Relaxed structures: Rb2PoBr6

In Rb2PoBr6, every Br atom was replaced by Cl or I. Each began in the structure of Rb2PoBr6, and the atoms and the lattice relaxed within its symmetry.

Rb2PoBr6 (I4/m), relaxed in optB86b-vdW (VASP):
{"group": "I4/m", "cell": {"a": 7.523, "c": 11.218}, "sites": [["Br", "4e", 0, 0, 0.2487], ["Br", "8h", 0.198, 0.7129, 0.5], ["Po", "2a", 0, 0, 0], ["Rb", "4d", 0, 0.5, 0.25]]}

Rb2PoBr6 (I4/m), relaxed in SG4 (VASP):
{"group": "I4/m", "cell": {"a": 7.661, "c": 11.302}, "sites": [["Br", "4e", 0, 0, 0.2444], ["Br", "8h", 0.2035, 0.7043, 0.5], ["Po", "2a", 0, 0, 0], ["Rb", "4d", 0, 0.5, 0.25]]}

Rb2PoBr6 (I4/m), relaxed in LAK (VASP):
{"group": "I4/m", "cell": {"a": 7.584, "c": 11.346}, "sites": [["Br", "4e", 0, 0, 0.2477], ["Br", "8h", 0.1941, 0.7064, 0.5], ["Po", "2a", 0, 0, 0], ["Rb", "4d", 0, 0.5, 0.25]]}

Rb2PoBr6 (I4/m), relaxed in r2SCAN0+SOC (our DFT code):
{"group": "I4/m", "cell": {"a": 7.632, "c": 11.306}, "sites": [["Br", "4e", 0, 0, 0.2449], ["Br", "8h", 0.2023, 0.7057, 0.5], ["Po", "2a", 0, 0, 0], ["Rb", "4d", 0, 0.5, 0.25]]}

Rb2PoBr6 (I4/m), relaxed in LDA (CP2K):
{"group": "I4/m", "cell": {"a": 7.287, "c": 11.145}, "sites": [["Br", "4e", 0, 0, 0.2499], ["Br", "8h", 0.1826, 0.7098, 0.5], ["Po", "2a", 0, 0, 0], ["Rb", "4d", 0, 0.5, 0.25]]}

Rb2PoCl6 (I4/m), relaxed in PBEsol (our DFT code):
{"group": "I4/m", "cell": {"a": 7.236, "c": 10.666}, "sites": [["Cl", "4e", 0, 0, 0.2445], ["Cl", "8h", 0.2043, 0.2956, 0], ["Po", "2a", 0, 0, 0], ["Rb", "4d", 0, 0.5, 0.25]]}

Rb2PoCl6 (I4/m), relaxed in r2SCAN (our DFT code):
{"group": "I4/m", "cell": {"a": 7.307, "c": 10.673}, "sites": [["Cl", "4e", 0, 0, 0.2449], ["Cl", "8h", 0.2112, 0.2875, 0], ["Po", "2a", 0, 0, 0], ["Rb", "4d", 0, 0.5, 0.25]]}

Rb2PoCl6 (I4/m), relaxed in optB86b-vdW (VASP):
{"group": "I4/m", "cell": {"a": 7.208, "c": 10.48}, "sites": [["Cl", "4e", 0, 0, 0.2498], ["Cl", "8h", 0.2137, 0.722, 0.5], ["Po", "2a", 0, 0, 0], ["Rb", "4d", 0, 0.5, 0.25]]}

Rb2PoCl6 (I4/m), relaxed in SG4 (VASP):
{"group": "I4/m", "cell": {"a": 7.386, "c": 10.796}, "sites": [["Cl", "4e", 0, 0, 0.2409], ["Cl", "8h", 0.1963, 0.2916, 0], ["Po", "2a", 0, 0, 0], ["Rb", "4d", 0, 0.5, 0.25]]}

Rb2PoCl6 (I4/m), relaxed in LDA (CP2K):
{"group": "I4/m", "cell": {"a": 6.992, "c": 10.324}, "sites": [["Cl", "4e", 0, 0, 0.2532], ["Cl", "8h", 0.2005, 0.7216, 0.5], ["Po", "2a", 0, 0, 0], ["Rb", "4d", 0, 0.5, 0.25]]}

Rb2PoI6 (I4/m), relaxed in r2SCAN (our DFT code):
{"group": "I4/m", "cell": {"a": 8.178, "c": 12.411}, "sites": [["I", "4e", 0, 0, 0.2433], ["I", "8h", 0.1905, 0.7, 0.5], ["Po", "2a", 0, 0, 0], ["Rb", "4d", 0, 0.5, 0.25]]}

Rb2PoI6 (I4/m), relaxed in optB86b-vdW (VASP):
{"group": "I4/m", "cell": {"a": 7.975, "c": 12.308}, "sites": [["I", "4e", 0, 0, 0.2458], ["I", "8h", 0.1817, 0.7046, 0.5], ["Po", "2a", 0, 0, 0], ["Rb", "4d", 0, 0.5, 0.25]]}

Rb2PoI6 (I4/m), relaxed in SG4 (VASP):
{"group": "I4/m", "cell": {"a": 8.038, "c": 12.266}, "sites": [["I", "4e", 0, 0, 0.2439], ["I", "8h", 0.1897, 0.7047, 0.5], ["Po", "2a", 0, 0, 0], ["Rb", "4d", 0, 0.5, 0.25]]}

Rb2PoI6 (I4/m), relaxed in LAK (VASP):
{"group": "I4/m", "cell": {"a": 8.18, "c": 12.501}, "sites": [["I", "4e", 0, 0, 0.2452], ["I", "8h", 0.183, 0.6983, 0.5], ["Po", "2a", 0, 0, 0], ["Rb", "4d", 0, 0.5, 0.25]]}

Rb2PoI6 (I4/m), relaxed in r2SCAN0+SOC (our DFT code):
{"group": "I4/m", "cell": {"a": 8.165, "c": 12.373}, "sites": [["I", "4e", 0, 0, 0.2434], ["I", "8h", 0.1908, 0.6997, 0.5], ["Po", "2a", 0, 0, 0], ["Rb", "4d", 0, 0.5, 0.25]]}

Rb2PoI6 (I4/m), relaxed in LDA (CP2K):
{"group": "I4/m", "cell": {"a": 7.762, "c": 12.211}, "sites": [["I", "4e", 0, 0, 0.2465], ["I", "8h", 0.1702, 0.7038, 0.5], ["Po", "2a", 0, 0, 0], ["Rb", "4d", 0, 0.5, 0.25]]}
